Relaxed crystal structures

Sr2ScF7 (P21/c), relaxed in r2SCAN:
{"group": "P2_1/c", "cell": {"a": 5.425, "b": 12.187, "c": 8.234, "beta": 89.48}, "sites": [["Sr", "4e", 0.237, 0.4381, 0.1762], ["Sr", "4e", 0.2366, 0.7796, 0.0532], ["Sc", "4e", 0.2791, 0.1257, 0.2146], ["F", "4e", 1.0157, 0.2542, 0.1952], ["F", "4e", 0.4906, 0.2691, 0.2037], ["F", "4e", 1.0165, 0.1048, 0.4082], ["F", "4e", 0.4906, 0.1051, 0.4237], ["F", "4e", 0.2069, 0.1381, 0.9724], ["F", "4e", 0.203, 0.9619, 0.2108], ["F", "4e", 0.6195, 0.074, 0.1279]]}

LiSrScF6 (P-31c), relaxed in r2SCAN:
{"group": "P-31c", "cell": {"a": 5.275, "c": 10.506}, "sites": [["Sr", "2b", 0, 0, 0], ["Li", "2c", "1/3", "2/3", 0.25], ["Sc", "2d", "2/3", "1/3", 0.25], ["F", "12i", 0.3652, 0.0024, 0.1432]]}

SrScF5 (C2/c), relaxed in r2SCAN:
{"group": "C2/c", "cell": {"a": 9.557, "b": 6.868, "c": 8.031, "beta": 114.94}, "sites": [["Sr", "4e", 0, 0.5443, 0.25], ["Sc", "4a", 0, 0, 0], ["F", "4e", 0, 0.9278, 0.25], ["F", "8f", 0.0097, 0.7078, 0.9719], ["F", "8f", 0.7731, 0.9821, 0.8839]]}

LiSrScF6 (P312), relaxed in r2SCAN:
{"group": "P312", "cell": {"a": 5.275, "c": 5.26}, "sites": [["Sr", "1a", 0, 0, 0], ["Li", "1d", "1/3", "2/3", 0.5], ["Sc", "1f", "2/3", "1/3", 0.5], ["F", "6l", 0.3654, 0.003, 0.2863]]}

SrBeScF7 (P21/m), relaxed in r2SCAN:
{"group": "P2_1/m", "cell": {"a": 6.669, "b": 7.79, "c": 6.949, "beta": 117.13}, "sites": [["Sr", "2e", 0.0798, 0.25, 0.5185], ["Sc", "2a", 0, 0, 0], ["Be", "2e", 0.4461, 0.25, 0.2668], ["F", "2e", 0.9126, 0.25, 0.999], ["F", "4f", 0.3183, 0.0883, 0.1211], ["F", "2e", 0.4029, 0.25, 0.4637], ["F", "2e", 0.6886, 0.25, 0.3119], ["F", "4f", 0.0173, -0.019, 0.2962]]}

LiSrScF6 (P321), relaxed in r2SCAN:
{"group": "P321", "cell": {"a": 9.078, "c": 5.299}, "sites": [["Sr", "3e", 0.3859, 0, 0], ["Li", "3f", 0.7141, 0, 0.5], ["Sc", "1a", 0, 0, 0], ["Sc", "2d", "1/3", "2/3", 0.4757], ["F", "6g", 0.1115, 0.9015, 0.7772], ["F", "6g", 0.3971, 0.5268, 0.6908], ["F", "6g", 0.2491, 0.4588, 0.2545]]}

LiSrScF6 (P21/c), relaxed in r2SCAN:
{"group": "P2_1/c", "cell": {"a": 5.41, "b": 8.798, "c": 10.239, "beta": 92.95}, "sites": [["Sr", "4e", 0.7499, 0.807, 0.0048], ["Sc", "4e", 0.2031, 0.9184, 0.2683], ["Li", "4e", 0.6995, 0.0832, 0.2601], ["F", "4e", 0.1058, 0.7388, 0.1517], ["F", "4e", 0.4715, 0.9596, 0.1375], ["F", "4e", -0.0194, 0.0365, 0.1359], ["F", "4e", 0.3917, 0.7596, 0.366], ["F", "4e", 0.89, 0.9053, 0.3623], ["F", "4e", 0.382, 0.0932, 0.3566]]}

LiSrScF6 (C2), relaxed in r2SCAN:
{"group": "I2", "cell": {"a": 5.409, "b": 8.794, "c": 10.275, "beta": 92.96}, "sites": [["Sr", "2a", 0, 0.195, 0], ["Sr", "2b", 0.5, 0.8054, 0], ["Sc", "4c", 0.953, 0.9179, 0.2653], ["Li", "4c", 0.4512, 0.0817, 0.2622], ["F", "4c", 0.8548, 0.7387, 0.1495], ["F", "4c", 0.2233, 0.9586, 0.1368], ["F", "4c", 0.7305, 0.0367, 0.135], ["F", "4c", 0.1399, 0.7595, 0.364], ["F", "4c", 0.6398, 0.9059, 0.3595], ["F", "4c", 0.1296, 0.0921, 0.3566]]}
